Relaxed point defects in Ge2Li4CdTe2Se5 (Cc)

Each is one defect in a periodic cell, named by the atoms that it adds and removes. Nearby atoms may have rearranged, and its site needn't be the most stable one. Unless it was free, the lattice is the bulk crystal's, which may come from another functional.

One Se vacancy (Cd4Ge8Li16Se19Te8, charge +2), loosely relaxed in r2SCAN+rVV10:
55
Lattice="-9.2981 3.5997 0.0083 0.753 0 -10.7926 -9.2981 -10.7991 0.0083" pbc="T T T"
Se -14.542 -8.308 -10.521
Se -5.197 -4.627 -10.334
Ge -13.896 -6.126 -10.111
Cd -10.595 -4.999 -10.129
Ge -4.508 -2.395 -10.118
Te -10.63 -9.422 -9.927
Te -10.408 -2.298 -9.576
Cd -0.709 -1.282 -9.258
Te -6.619 -8.395 -9.12
Te -6.503 -1.015 -9.119
Se -12.312 -5.861 -8.347
Se -3.033 -2.096 -8.294
Li -5.917 1.648 -8.284
Li -5.551 -5.942 -8.245
Li -11.581 -8.167 -7.583
Li -11.788 -0.773 -7.509
Se -8.126 2.428 -7.386
Se -7.821 -5.116 -7.134
Li -7.808 -2.476 -7.148
Li -16.808 -6.067 -6.678
Se -4.15 1.254 -6.6
Li -13.272 -4.725 -6.308
Se -9.554 -0.866 -6.251
Li -4.088 -1.225 -6.154
Se -13.346 -2.174 -6.15
Se -9.552 -8.322 -6.024
Ge -6.003 -4.728 -5.491
Ge -8.881 1.269 -5.492
Ge -8.99 -6.191 -5.301
Se -6.126 -2.435 -5.171
Se -14.9 -6.149 -5.085
Ge -14.233 -8.365 -4.765
Te -11.007 -4.766 -4.638
Te -1.766 -1.393 -4.536
Cd -9.587 -2.402 -4.211
Cd -10.484 -9.538 -3.84
Te -6.99 1.149 -3.689
Te -7.047 -6.08 -3.524
Se -12.724 -8.512 -2.931
Li -15.507 -5.174 -2.895
Li -6.34 -1.508 -2.857
Li -11.919 -6.232 -2.396
Li -2.468 -2.523 -2.153
Se -8.48 -9.557 -2.048
Se -8.472 -2.376 -1.867
Li -7.883 2.512 -1.365
Se -4.473 -1.401 -1.273
Se -13.702 -4.893 -1.123
Li -7.819 -4.672 -1.147
Se -9.764 -6.243 -0.929
Li -4.223 1.1 -0.875
Se -9.83 1.055 -0.617
Li -13.44 -2.499 -0.332
Ge -9.277 -8.43 -0.151
Ge -9.228 -1.125 -0.021

One Se vacancy (Cd4Ge8Li16Se19Te8, charge -2), loosely relaxed in r2SCAN+rVV10:
55
Lattice="-9.2981 3.5997 0.0083 0.753 0 -10.7926 -9.2981 -10.7991 0.0083" pbc="T T T"
Se -14.582 -8.305 -10.433
Ge -4.608 -2.843 -10.316
Ge -13.853 -6.114 -10.079
Te -10.849 -2.144 -9.985
Te -10.634 -9.444 -9.859
Cd -10.228 -4.844 -9.507
Cd -0.881 -1.371 -9.229
Te -6.567 -8.279 -9.118
Te -6.602 -1.244 -9.145
Se -12.346 -5.86 -8.267
Li -6.008 -5.594 -8.27
Se -3.153 -2.269 -8.336
Li -5.997 1.371 -8.325
Se -8.252 -4.762 -7.839
Li -11.504 -8.14 -7.498
Li -11.668 -0.93 -7.495
Se -8.156 2.3 -7.432
Li -7.548 -2.585 -6.887
Li -16.85 -6.139 -6.758
Se -4.173 1.248 -6.627
Se -13.604 -2.309 -6.476
Se -9.378 -8.178 -6.161
Li -3.944 -1.268 -6.173
Li -13.1 -4.753 -6.085
Se -9.466 -1.032 -6.138
Ge -8.484 -5.884 -5.569
Ge -8.919 1.173 -5.507
Se -14.946 -6.187 -5.098
Se -5.789 -2.619 -5.061
Ge -14.253 -8.393 -4.762
Te -10.864 -4.967 -4.55
Ge -4.956 -4.754 -4.522
Te -1.667 -1.258 -4.521
Cd -10.332 -9.329 -4.06
Cd -10.383 -2.328 -3.985
Te -7.004 1.131 -3.68
Se -12.679 -8.611 -2.987
Te -6.565 -6.06 -2.961
Se -12.433 -1.061 -2.974
Li -15.579 -5.192 -2.875
Li -6.286 -1.532 -2.874
Li -11.91 -6.309 -2.372
Li -2.549 -2.397 -2.14
Se -8.559 -9.54 -2
Se -8.573 -2.211 -1.967
Li -8.188 -4.6 -1.486
Li -13.562 -2.509 -1.275
Li -7.884 2.534 -1.323
Se -13.743 -5.08 -1.167
Se -4.533 -1.278 -1.17
Se -9.938 -6.214 -0.764
Li -4.235 1.171 -0.821
Se -9.83 1.115 -0.58
Ge -9.293 -8.378 -0.088
Ge -9.358 -1.134 -0.007

One Te vacancy (Cd4Ge8Li16Se20Te7, charge +2), loosely relaxed in r2SCAN+rVV10:
55
Lattice="-9.2981 3.5997 0.0083 0.753 0 -10.7926 -9.2981 -10.7991 0.0083" pbc="T T T"
Se -5.297 -4.583 -10.574
Se -14.573 -8.198 -10.489
Ge -4.575 -2.391 -10.189
Ge -13.927 -5.999 -10.104
Te -10.628 -9.468 -9.923
Te -10.551 -2.276 -9.754
Cd -10.146 -5.018 -9.504
Cd -0.768 -1.372 -9.361
Te -6.656 -8.271 -9.068
Te -6.584 -1.11 -9.068
Li -5.895 -5.55 -8.368
Se -3.043 -2.25 -8.372
Se -12.344 -5.817 -8.322
Li -5.896 1.561 -8.327
Li -11.655 -8.133 -7.735
Li -11.549 -0.883 -7.544
Se -8.141 2.329 -7.481
Se -8.282 -4.912 -7.427
Li -16.865 -6.154 -6.752
Li -7.467 -2.558 -6.751
Se -13.411 -2.304 -6.608
Se -4.096 1.25 -6.634
Li -13.272 -4.755 -6.246
Li -3.861 -1.215 -6.23
Se -9.412 -1.033 -6.12
Se -9.666 -8.269 -6.015
Ge -8.387 -6.422 -5.748
Ge -8.82 1.204 -5.548
Se -14.931 -6.18 -5.112
Se -5.641 -2.585 -5.069
Ge -14.227 -8.393 -4.803
Ge -4.901 -4.755 -4.76
Te -1.682 -1.466 -4.518
Cd -10.456 -9.629 -3.751
Cd -10.342 -1.492 -3.759
Te -6.933 -6.175 -3.71
Te -6.956 1.135 -3.718
Se -12.688 -8.503 -2.99
Li -15.55 -5.315 -2.873
Se -12.744 -1.464 -2.892
Li -6.35 -1.546 -2.91
Li -2.749 -2.708 -2.124
Se -8.501 -9.552 -1.993
Se -8.592 -2.314 -2.012
Li -12.132 -6.362 -1.913
Li -7.978 -4.64 -1.331
Li -7.914 2.486 -1.342
Se -4.551 -1.227 -1.246
Se -13.874 -4.804 -1.14
Li -4.254 1.24 -0.859
Se -9.867 -6.198 -0.805
Se -9.882 0.995 -0.715
Li -13.479 -2.383 -0.622
Ge -9.291 -8.395 -0.107
Ge -9.266 -1.175 -0.044

One Te vacancy (Cd4Ge8Li16Se20Te7, charge -2), loosely relaxed in r2SCAN+rVV10:
55
Lattice="-9.2981 3.5997 0.0083 0.753 0 -10.7926 -9.2981 -10.7991 0.0083" pbc="T T T"
Ge -8.127 -8.392 -10.639
Se -5.266 -4.675 -10.587
Se -14.652 -8.042 -10.495
Ge -4.596 -2.468 -10.185
Te -10.597 -9.39 -9.935
Ge -14.245 -5.635 -9.943
Te -10.591 -2.331 -9.892
Cd -10.046 -5.12 -9.391
Cd -0.851 -1.213 -9.344
Te -6.617 -1.161 -9.086
Se -3.054 -2.352 -8.368
Li -5.91 1.562 -8.45
Se -12.269 -5.789 -8.31
Li -5.889 -5.648 -8.344
Li -11.631 -8.102 -7.725
Li -11.549 -1.029 -7.616
Se -8.169 2.234 -7.46
Se -8.123 -4.943 -7.435
Li -7.551 -2.591 -6.794
Se -4.167 1.246 -6.665
Li -16.932 -6.251 -6.603
Se -13.444 -2.374 -6.6
Li -3.884 -1.225 -6.271
Se -9.512 -8.22 -6.166
Li -12.984 -4.85 -6.173
Se -9.48 -1.084 -6.084
Ge -8.873 -6.046 -5.489
Ge -8.903 1.143 -5.505
Se -14.907 -6.185 -5.177
Se -5.682 -2.591 -5.131
Ge -14.237 -8.392 -4.797
Ge -4.963 -4.795 -4.767
Te -1.693 -1.317 -4.569
Te -10.94 -5.012 -4.352
Cd -10.371 -9.389 -3.917
Cd -10.448 -2.292 -3.917
Te -6.944 -6.147 -3.684
Te -6.994 1.144 -3.701
Se -12.73 -8.614 -2.975
Li -6.312 -1.517 -2.951
Se -12.672 -1.232 -2.981
Li -15.566 -5.31 -2.901
Li -2.635 -2.543 -2.213
Se -8.552 -9.478 -2.074
Se -8.539 -2.249 -2.023
Li -12.009 -6.347 -1.93
Li -7.991 -4.648 -1.388
Li -7.925 2.621 -1.35
Se -13.858 -4.852 -1.21
Se -4.566 -1.231 -1.201
Li -13.468 -2.45 -0.903
Se -9.781 -6.22 -0.705
Se -9.878 1.069 -0.659
Li -4.325 1.323 -0.685
Ge -9.318 -1.147 -0.086

One Te vacancy (Cd4Ge8Li16Se20Te7, charge +1, atomic moments summing to 0.6 μB), loosely relaxed in r2SCAN+rVV10:
55
Lattice="-9.2981 3.5997 0.0083 0.753 0 -10.7926 -9.2981 -10.7991 0.0083" pbc="T T T"
Se -5.286 -4.587 -10.569
Se -14.595 -8.208 -10.481
Ge -4.584 -2.394 -10.173
Ge -13.912 -6.011 -10.106
Te -10.641 -9.452 -9.947
Te -10.581 -2.277 -9.783
Cd -10.056 -5.022 -9.425
Cd -0.791 -1.338 -9.344
Te -6.654 -8.279 -9.08
Te -6.59 -1.116 -9.053
Li -6.052 -5.449 -8.357
Se -3.047 -2.258 -8.356
Se -12.328 -5.836 -8.338
Li -5.882 1.542 -8.321
Li -11.591 -8.139 -7.684
Li -11.604 -0.93 -7.53
Se -8.136 2.284 -7.49
Se -8.368 -4.841 -7.364
Li -16.941 -6.183 -6.75
Li -7.446 -2.592 -6.702
Se -13.527 -2.304 -6.603
Se -4.101 1.265 -6.622
Li -13.297 -4.762 -6.287
Li -3.842 -1.208 -6.202
Ge -7.891 -6.74 -6.057
Se -9.424 -1.055 -6.124
Se -9.642 -8.302 -6.042
Ge -8.842 1.182 -5.549
Se -14.961 -6.168 -5.113
Se -5.598 -2.583 -5.04
Ge -14.225 -8.368 -4.789
Ge -4.975 -4.805 -4.69
Te -1.664 -1.445 -4.492
Cd -10.398 -9.559 -3.828
Cd -10.334 -1.518 -3.763
Te -7.055 -6.055 -3.667
Te -6.959 1.141 -3.721
Se -12.68 -8.529 -2.988
Li -15.587 -5.095 -2.918
Se -12.719 -1.479 -2.886
Li -6.336 -1.538 -2.91
Li -2.747 -2.724 -2.126
Se -8.483 -9.539 -2.001
Se -8.579 -2.28 -1.989
Li -12.124 -6.389 -1.901
Li -7.919 2.502 -1.355
Li -7.984 -4.616 -1.322
Se -13.87 -4.836 -1.154
Se -4.544 -1.23 -1.228
Li -4.273 1.245 -0.865
Se -9.871 -6.188 -0.795
Li -13.503 -2.407 -0.668
Se -9.89 1.021 -0.693
Ge -9.286 -8.389 -0.117
Ge -9.284 -1.154 -0.024

One Te vacancy (Cd4Ge8Li16Se20Te7, charge -1, atomic moments summing to 0.6 μB), relaxed in r2SCAN+rVV10:
55
Lattice="-9.2981 3.5997 0.0083 0.753 0 -10.7926 -9.2981 -10.7991 0.0083" pbc="T T T"
Ge -8.028 -8.419 -10.656
Se -5.271 -4.649 -10.567
Se -14.639 -8.151 -10.516
Ge -14.124 -5.842 -10.161
Ge -4.587 -2.444 -10.171
Te -10.461 -9.376 -9.894
Te -10.609 -2.303 -9.892
Cd -10.081 -5.068 -9.414
Cd -0.827 -1.24 -9.335
Te -6.617 -1.147 -9.078
Se -12.398 -5.782 -8.408
Se -3.048 -2.315 -8.357
Li -5.929 1.56 -8.375
Li -5.935 -5.498 -8.303
Li -11.632 -8.096 -7.706
Li -11.57 -0.998 -7.6
Se -8.214 -4.924 -7.422
Se -8.175 2.253 -7.433
Li -7.569 -2.577 -6.782
Se -4.146 1.256 -6.651
Se -13.476 -2.354 -6.615
Li -16.988 -6.256 -6.525
Li -13.052 -4.825 -6.209
Li -3.876 -1.218 -6.245
Se -9.544 -8.211 -6.121
Se -9.494 -1.076 -6.084
Ge -8.91 -6.033 -5.463
Ge -8.906 1.138 -5.492
Se -14.912 -6.188 -5.186
Se -5.683 -2.586 -5.134
Ge -14.24 -8.392 -4.787
Ge -4.974 -4.786 -4.768
Te -1.692 -1.33 -4.531
Te -10.987 -4.985 -4.378
Cd -10.397 -9.412 -3.886
Cd -10.45 -2.271 -3.913
Te -6.974 -6.115 -3.677
Te -6.976 1.115 -3.701
Se -12.731 -8.583 -2.956
Li -15.605 -5.255 -2.977
Se -12.7 -1.268 -2.97
Li -6.296 -1.547 -2.94
Li -2.643 -2.584 -2.193
Se -8.522 -9.501 -2.063
Li -11.895 -6.354 -2.003
Se -8.54 -2.253 -2.028
Li -7.973 -4.633 -1.383
Li -7.937 2.57 -1.406
Se -13.846 -4.873 -1.281
Se -4.546 -1.229 -1.198
Li -13.498 -2.425 -0.872
Se -9.717 -6.247 -0.654
Se -9.875 1.06 -0.656
Li -4.192 1.27 -0.697
Ge -9.303 -1.152 -0.088

One Li vacancy (Cd4Ge8Li15Se20Te8, charge -1), loosely relaxed in r2SCAN+rVV10:
55
Lattice="-9.2981 3.5997 0.0083 0.753 0 -10.7926 -9.2981 -10.7991 0.0083" pbc="T T T"
Se -14.534 -8.222 -10.502
Se -5.272 -4.656 -10.486
Ge -13.823 -6.009 -10.166
Ge -4.582 -2.45 -10.156
Te -10.615 -9.421 -9.833
Te -10.613 -2.302 -9.849
Cd -0.753 -1.323 -9.279
Cd -10.075 -5.033 -9.246
Te -6.598 -8.336 -9.116
Te -6.616 -1.138 -9.094
Se -12.42 -5.7 -8.283
Li -5.84 -5.704 -8.266
Se -3.033 -2.295 -8.345
Li -5.919 1.569 -8.33
Li -11.598 -8 -7.518
Li -11.647 -1.02 -7.525
Se -8.089 -4.944 -7.439
Se -8.145 2.32 -7.381
Li -7.554 -2.574 -6.775
Li -16.74 -6.12 -6.701
Se -4.137 1.28 -6.611
Se -13.451 -2.465 -6.469
Li -3.87 -1.193 -6.226
Se -9.422 -8.239 -6.095
Se -9.483 -1.048 -6.075
Ge -8.88 -6.009 -5.473
Ge -8.891 1.155 -5.468
Se -14.781 -6.127 -5.161
Se -5.663 -2.566 -5.126
Ge -14.237 -8.324 -4.762
Te -11.095 -4.969 -4.786
Ge -4.954 -4.772 -4.755
Te -1.689 -1.336 -4.507
Cd -10.431 -9.42 -3.963
Cd -10.528 -2.361 -3.972
Te -6.971 1.14 -3.674
Te -7.003 -6.029 -3.632
Li -15.625 -5.165 -3.009
Se -12.692 -8.534 -2.944
Li -6.361 -1.57 -2.94
Se -12.7 -1.278 -2.924
Li -11.94 -6.178 -2.343
Li -2.624 -2.615 -2.179
Se -8.566 -9.507 -2.025
Se -8.612 -2.325 -2.036
Se -13.844 -4.877 -1.272
Li -7.94 -4.659 -1.322
Li -7.895 2.551 -1.346
Se -4.559 -1.287 -1.224
Li -13.514 -2.418 -0.822
Li -4.2 1.194 -0.811
Se -9.908 -6.154 -0.69
Se -9.853 1.047 -0.644
Ge -9.28 -8.357 -0.096
Ge -9.31 -1.192 -0.09

One Cd vacancy (Cd3Ge8Li16Se20Te8, charge -2), relaxed in r2SCAN+rVV10:
55
Lattice="-9.2981 3.5997 0.0083 0.753 0 -10.7926 -9.2981 -10.7991 0.0083" pbc="T T T"
Se -14.523 -8.177 -10.465
Se -5.228 -4.661 -10.526
Ge -4.588 -2.452 -10.153
Ge -13.814 -5.941 -10.12
Te -10.611 -9.45 -9.84
Te -10.409 -2.71 -9.83
Cd -0.784 -1.331 -9.33
Te -6.627 -8.32 -9.107
Te -6.59 -1.129 -9.086
Se -12.17 -5.584 -8.519
Se -3.01 -2.372 -8.354
Li -6.116 -5.584 -8.307
Li -5.907 1.551 -8.334
Li -11.57 -1.168 -7.774
Li -11.518 -7.875 -7.644
Se -8.381 -4.886 -7.458
Se -8.159 2.288 -7.416
Li -16.853 -6.12 -6.796
Li -7.545 -2.631 -6.797
Se -13.553 -2.34 -6.605
Se -4.076 1.358 -6.635
Li -13.094 -4.844 -6.32
Li -3.864 -1.183 -6.28
Se -9.465 -8.214 -6.052
Se -9.49 -1.059 -6.109
Ge -8.866 -5.965 -5.497
Ge -8.911 1.144 -5.497
Se -14.942 -6.148 -5.152
Se -5.65 -2.573 -5.117
Ge -14.23 -8.334 -4.765
Ge -4.969 -4.787 -4.727
Te -1.698 -1.339 -4.514
Te -11.01 -4.983 -4.442
Cd -10.423 -9.413 -3.918
Cd -10.426 -2.3 -3.931
Te -6.966 1.135 -3.702
Te -7.01 -6.023 -3.609
Li -15.722 -5.145 -2.984
Se -12.709 -8.496 -2.934
Li -6.308 -1.562 -2.93
Se -12.678 -1.326 -2.939
Li -2.625 -2.642 -2.182
Se -8.585 -9.576 -1.996
Li -11.896 -6.184 -2.04
Se -8.531 -2.274 -2.026
Se -13.945 -4.856 -1.308
Li -8.031 -4.66 -1.26
Li -7.897 2.509 -1.283
Se -4.525 -1.278 -1.211
Li -4.214 1.211 -0.783
Li -13.363 -2.459 -0.698
Se -9.869 1 -0.64
Se -9.913 -6.126 -0.481
Ge -9.301 -8.298 -0.116
Ge -9.373 -1.261 -0.045

One Cd vacancy (Cd3Ge8Li16Se20Te8, charge -1, atomic moments summing to 0.6 μB), loosely relaxed in r2SCAN+rVV10:
55
Lattice="-9.2981 3.5997 0.0083 0.753 0 -10.7926 -9.2981 -10.7991 0.0083" pbc="T T T"
Se -14.56 -8.159 -10.459
Se -5.165 -4.684 -10.508
Ge -4.534 -2.466 -10.153
Ge -13.851 -5.93 -10.129
Te -10.636 -9.41 -9.823
Te -10.434 -2.743 -9.83
Cd -0.765 -1.307 -9.314
Te -6.63 -8.266 -9.079
Te -6.552 -1.166 -9.058
Se -12.174 -5.58 -8.55
Li -6.098 -5.543 -8.314
Se -2.978 -2.383 -8.344
Li -5.895 1.552 -8.326
Li -11.569 -1.163 -7.667
Li -11.537 -7.873 -7.614
Se -8.43 -4.898 -7.509
Se -8.139 2.295 -7.421
Li -16.852 -6.116 -6.785
Li -7.535 -2.65 -6.786
Se -13.564 -2.358 -6.612
Se -4.073 1.351 -6.63
Li -13.095 -4.856 -6.32
Li -3.849 -1.186 -6.273
Se -9.472 -8.204 -6.052
Se -9.468 -1.063 -6.098
Ge -8.896 -5.96 -5.502
Ge -8.898 1.155 -5.504
Se -14.936 -6.145 -5.154
Se -5.642 -2.585 -5.124
Ge -14.241 -8.336 -4.769
Ge -4.956 -4.791 -4.735
Te -1.686 -1.335 -4.508
Te -11.008 -4.961 -4.42
Cd -10.447 -9.402 -3.921
Cd -10.403 -2.282 -3.92
Te -7.007 -6.035 -3.656
Te -6.974 1.143 -3.691
Li -15.767 -5.168 -3.001
Se -12.73 -8.511 -2.932
Li -6.279 -1.546 -2.936
Se -12.664 -1.32 -2.95
Li -2.629 -2.636 -2.194
Li -12.007 -6.213 -2.055
Se -8.64 -9.529 -1.952
Se -8.494 -2.31 -2.024
Se -13.997 -4.859 -1.325
Li -7.903 -4.664 -1.294
Li -7.938 2.51 -1.272
Se -4.506 -1.267 -1.2
Li -13.388 -2.502 -0.788
Li -4.241 1.228 -0.775
Se -9.897 -6.066 -0.625
Se -9.9 0.924 -0.608
Ge -9.321 -8.263 -0.061
Ge -9.281 -1.305 -0.035

One Ge vacancy (Cd4Ge7Li16Se20Te8, charge -4), loosely relaxed in r2SCAN+rVV10:
55
Lattice="-9.2981 3.5997 0.0083 0.753 0 -10.7926 -9.2981 -10.7991 0.0083" pbc="T T T"
Ge -8.32 -8.408 -10.725
Se -5.381 -4.601 -10.533
Se -14.715 -8.033 -10.436
Ge -4.61 -2.445 -10.317
Te -10.651 -9.53 -10.018
Ge -13.811 -5.879 -10.022
Te -10.551 -2.155 -9.699
Cd -9.953 -4.871 -9.452
Cd -0.715 -1.364 -9.445
Te -6.613 -1.103 -9.184
Te -6.15 -7.739 -8.843
Se -2.994 -2.265 -8.55
Se -12.058 -6.12 -8.449
Li -6.059 1.561 -8.36
Li -11.441 -8.369 -7.669
Se -8.222 -4.961 -7.374
Se -13.486 -2.905 -7.368
Se -8.231 2.406 -7.398
Li -16.756 -5.94 -6.822
Li -7.617 -2.473 -6.794
Li -3.35 -4.035 -6.666
Se -4.225 1.443 -6.683
Li -3.89 -1.021 -6.488
Li -13.02 -5.063 -6.364
Li -5.91 -5.062 -6.261
Se -9.724 -0.953 -6.099
Se -9.52 -8.25 -6.025
Se -5.411 -2.704 -5.726
Ge -8.988 1.205 -5.484
Ge -8.958 -6.006 -5.37
Se -14.961 -6.107 -5.058
Ge -14.347 -8.331 -4.747
Te -11.078 -4.873 -4.455
Te -1.805 -1.298 -4.528
Cd -10.467 -9.435 -3.859
Te -6.908 -5.964 -3.826
Cd -10.546 -2.133 -3.776
Te -6.98 0.978 -3.786
Li -5.315 -3.276 -3.365
Se -12.793 -8.514 -2.937
Li -15.705 -4.947 -2.887
Se -12.8 -1.357 -2.884
Li -11.963 -6.215 -2.156
Se -8.564 -9.527 -2.052
Li -2.619 -2.766 -2.141
Se -8.466 -2.265 -2.135
Li -7.938 -4.709 -1.514
Se -4.651 -1.336 -1.458
Li -7.86 2.546 -1.506
Se -13.823 -4.818 -1.178
Se -9.779 1.025 -0.764
Li -4.401 1.159 -0.819
Se -9.838 -6.224 -0.747
Li -13.438 -2.31 -0.697
Ge -9.278 -1.238 -0.187

One Ge vacancy (Cd4Ge7Li16Se20Te8, charge -3, atomic moments summing to 0.6 μB), relaxed in r2SCAN+rVV10:
55
Lattice="-9.2981 3.5997 0.0083 0.753 0 -10.7926 -9.2981 -10.7991 0.0083" pbc="T T T"
Se -14.675 -8.126 -10.464
Se -5.365 -4.571 -10.509
Ge -4.597 -2.411 -10.314
Ge -13.796 -5.976 -10.081
Te -10.507 -9.522 -9.969
Te -10.542 -2.12 -9.713
Cd -9.971 -4.834 -9.417
Cd -0.645 -1.43 -9.419
Te -6.603 -1.089 -9.172
Te -6.307 -8.003 -8.86
Se -12.065 -6.155 -8.486
Se -2.99 -2.168 -8.544
Li -6.032 1.561 -8.328
Li -11.436 -8.383 -7.624
Se -13.673 -2.984 -7.51
Se -8.215 -4.998 -7.402
Se -8.208 2.385 -7.369
Li -3.34 -4.03 -6.762
Li -7.607 -2.5 -6.796
Li -16.84 -6.027 -6.686
Se -4.208 1.425 -6.647
Li -13.072 -5.12 -6.431
Li -3.878 -1.024 -6.41
Li -5.941 -5.081 -6.263
Se -9.725 -0.954 -6.088
Se -9.533 -8.235 -5.991
Se -5.384 -2.746 -5.762
Ge -8.972 1.187 -5.456
Ge -8.98 -5.979 -5.377
Se -14.96 -6.123 -5.045
Ge -14.344 -8.346 -4.719
Te -11.118 -4.814 -4.542
Te -1.77 -1.297 -4.475
Cd -10.459 -9.42 -3.824
Te -6.943 -5.928 -3.816
Cd -10.57 -2.092 -3.753
Te -6.967 0.946 -3.742
Li -5.36 -3.213 -3.356
Se -12.769 -8.476 -2.912
Li -15.646 -4.881 -2.92
Se -12.838 -1.36 -2.881
Li -11.977 -6.146 -2.233
Li -2.642 -2.782 -2.131
Se -8.459 -2.264 -2.146
Se -8.484 -9.473 -2.03
Li -7.892 -4.665 -1.503
Se -4.641 -1.304 -1.452
Li -7.865 2.536 -1.503
Se -13.827 -4.789 -1.156
Se -9.838 -6.15 -0.771
Se -9.782 1.021 -0.788
Li -4.333 1.159 -0.82
Li -13.443 -2.272 -0.679
Ge -9.248 -1.23 -0.199
Ge -9.122 -8.304 -0.046

One interstitial Se atom (Cd4Ge8Li16Se21Te8, charge -2), loosely relaxed in r2SCAN+rVV10:
57
Lattice="-9.2981 3.5997 0.0083 0.753 0 -10.7926 -9.2981 -10.7991 0.0083" pbc="T T T"
Se -14.714 -8.229 -10.527
Se -5.194 -4.522 -10.516
Ge -13.904 -6.055 -10.186
Ge -4.558 -2.302 -10.206
Te -10.552 -9.521 -9.901
Te -10.66 -2.165 -9.571
Cd -0.61 -1.428 -9.456
Cd -10.133 -4.901 -9.23
Te -6.618 -1.078 -9.162
Te -6.534 -8.181 -9.113
Se -12.28 -6.21 -8.472
Se -2.986 -1.951 -8.445
Li -5.947 1.535 -8.318
Li -5.705 -5.392 -8.212
Li -11.412 -8.348 -7.539
Se -12.813 -2.799 -7.5
Se -8.174 -4.983 -7.42
Se -8.16 2.332 -7.401
Li -11.747 -0.566 -7.314
Li -7.733 -2.49 -6.914
Li -16.768 -6.078 -6.8
Se -4.167 1.384 -6.592
Li -13.019 -4.983 -6.415
Li -3.992 -1.093 -6.256
Se -4.767 -4.044 -6.22
Se -9.409 -8.259 -5.993
Se -9.61 -0.973 -6.036
Ge -8.942 1.204 -5.469
Ge -8.876 -6.008 -5.4
Se -5.948 -2.156 -5.24
Se -14.921 -6.08 -5.09
Ge -13.856 -2.485 -4.836
Ge -14.287 -8.293 -4.726
Te -11.031 -4.952 -4.515
Te -1.77 -1.293 -4.54
Cd -10.471 -9.427 -3.873
Cd -10.392 -2.268 -3.81
Te -7.023 1.188 -3.665
Te -7.087 -5.815 -3.577
Li -15.727 -4.887 -2.96
Se -12.741 -8.477 -2.909
Li -6.277 -1.576 -2.911
Se -12.666 -1.46 -2.848
Li -2.724 -2.717 -2.292
Li -11.943 -6.187 -2.189
Se -8.553 -9.457 -2.004
Se -8.446 -2.392 -2.045
Li -8.016 2.569 -1.402
Se -4.486 -1.192 -1.294
Se -13.867 -4.866 -1.232
Li -7.933 -4.655 -1.206
Se -9.886 0.98 -0.835
Li -4.271 1.256 -0.772
Se -9.905 -6.108 -0.632
Li -13.4 -2.428 -0.643
Ge -9.265 -8.315 -0.063
Ge -9.351 -1.269 -0.149

One interstitial Te atom (Cd4Ge8Li16Se20Te9, charge -2), loosely relaxed in r2SCAN+rVV10:
57
Lattice="-9.2981 3.5997 0.0083 0.753 0 -10.7926 -9.2981 -10.7991 0.0083" pbc="T T T"
Se -14.493 -8.213 -10.512
Se -5.36 -4.69 -10.428
Te -10.796 -9.287 -10.087
Ge -13.91 -6.005 -10.118
Ge -4.669 -2.487 -10.038
Cd -1.114 -1.279 -9.978
Te -10.597 -2.179 -9.905
Cd -10.072 -4.868 -9.302
Te -6.702 -8.41 -9.001
Te -6.593 -1.017 -9.049
Se -3.04 -2.23 -8.35
Se -8.3 2.231 -8.368
Se -12.328 -5.842 -8.328
Li -5.943 -5.812 -8.319
Li -5.863 1.727 -8.282
Li -11.608 -8.205 -7.552
Se -8.14 -5 -7.467
Li -11.471 -0.889 -7.529
Li -17.125 -6.471 -6.899
Li -7.542 -2.661 -6.836
Se -13.41 -2.38 -6.672
Se -4.181 1.253 -6.489
Li -13.256 -4.868 -6.176
Se -9.416 -1.221 -6.125
Ge -7.959 0.808 -6.052
Se -9.524 -8.271 -5.992
Li -3.66 -1.19 -6.02
Te -0.659 -1.025 -6
Ge -8.961 -6.037 -5.511
Se -15.17 -6.266 -5.276
Se -5.603 -2.648 -5.205
Ge -4.957 -4.851 -4.835
Ge -14.316 -8.368 -4.612
Te -10.982 -4.818 -4.537
Cd -10.244 -2.136 -3.877
Cd -10.559 -9.171 -3.69
Te -7.005 -6.096 -3.735
Te -2.272 -0.952 -3.622
Te -6.848 1.128 -3.317
Li -15.569 -5.174 -3.037
Se -12.736 -1.606 -3.016
Li -6.197 -1.528 -3
Se -12.748 -8.01 -2.863
Li -11.901 -5.827 -2.112
Se -8.497 -9.401 -1.986
Li -2.865 -3.044 -2.049
Se -8.423 -2.361 -1.956
Li -7.838 -4.702 -1.395
Li -4.479 1.171 -1.264
Li -7.96 2.618 -1.247
Se -13.96 -4.724 -1.143
Se -4.513 -1.456 -1.131
Se -9.896 0.912 -1.097
Se -9.808 -6.067 -0.653
Li -13.569 -2.302 -0.732
Ge -9.318 -8.319 -0.076
Ge -9.214 -1.116 -0.097
